Relaxed structures: Fm-3m SrF2(110) on P42/mnm GeO2(110)

3 cells of SrF2(110) on 4 of GeO2(110), with [001] along [001]; the film is strained by +1.6% and −0.4% in the plane and −0.4% along its normal. The learned potential PET-MAD placed the film on the substrate, for up to three pairs of terminations. DFT then relaxed up to 6 Å on each side of the interface, with the rest of the substrate held and the rest of the film rigid, and the same atoms of each slab alone.

The strained slab of Fm-3m SrF2(110) alone (54 F and 27 Sr atoms), relaxed in r2SCAN+rVV10:
81
Lattice="5.7505 0 0 0 12.4438 0 0 0 30.24" pbc="T T F"
F 2.643 4.07 7.027
F 5.321 4.071 7.026
F 2.642 8.218 7.029
F 5.321 8.219 7.026
F 2.642 12.366 7.029
F 5.321 12.367 7.026
Sr 3.981 1.996 7.155
Sr 3.981 6.145 7.155
Sr 3.981 10.292 7.155
Sr 1.106 4.072 8.961
Sr 1.106 8.22 8.964
Sr 1.105 12.368 8.963
F 2.528 1.998 9.051
F 5.434 1.998 9.051
F 2.528 6.146 9.051
F 5.434 6.147 9.05
F 2.529 10.295 9.051
F 5.433 10.294 9.051
F 2.55 4.073 11.047
F 5.41 4.074 11.046
F 2.549 8.222 11.046
F 5.41 8.222 11.046
F 2.549 12.37 11.046
F 5.41 12.369 11.046
Sr 3.98 2.002 11.08
Sr 3.981 6.148 11.08
Sr 3.98 10.298 11.08
F 2.53 2.002 13.089
F 5.429 2 13.089
Sr 1.105 4.074 13.089
F 2.53 6.149 13.089
F 5.429 6.148 13.089
Sr 1.105 8.223 13.089
F 2.53 10.297 13.089
F 5.429 10.296 13.089
Sr 1.105 12.37 13.089
Sr 3.98 2.001 15.121
F 2.554 4.074 15.121
F 5.405 4.075 15.121
Sr 3.98 6.149 15.121
F 2.554 8.222 15.121
F 5.405 8.223 15.121
Sr 3.98 10.296 15.121
F 2.554 12.37 15.121
F 5.405 12.371 15.121
F 2.53 2.002 17.153
F 5.429 2 17.153
Sr 1.105 4.074 17.153
F 2.53 6.149 17.153
F 5.429 6.148 17.153
Sr 1.105 8.223 17.153
F 2.53 10.297 17.153
F 5.429 10.296 17.153
Sr 1.105 12.37 17.153
Sr 3.98 2.002 19.163
F 2.551 4.073 19.199
F 5.413 4.073 19.199
Sr 3.98 6.15 19.163
F 2.551 8.221 19.199
F 5.413 8.221 19.199
Sr 3.98 10.298 19.163
F 2.551 12.369 19.199
F 5.413 12.369 19.199
F 2.526 1.999 21.191
F 5.43 1.998 21.191
F 2.526 6.147 21.191
F 5.43 6.146 21.191
F 2.526 10.295 21.191
F 5.43 10.293 21.191
Sr 1.104 4.072 21.276
Sr 1.104 8.22 21.276
Sr 1.104 12.368 21.276
Sr 3.979 1.996 23.088
Sr 3.979 6.144 23.088
Sr 3.979 10.292 23.088
F 2.642 4.07 23.215
F 5.32 4.071 23.214
F 2.642 8.218 23.215
F 5.32 8.219 23.214
F 2.642 12.366 23.215
F 5.32 12.367 23.214
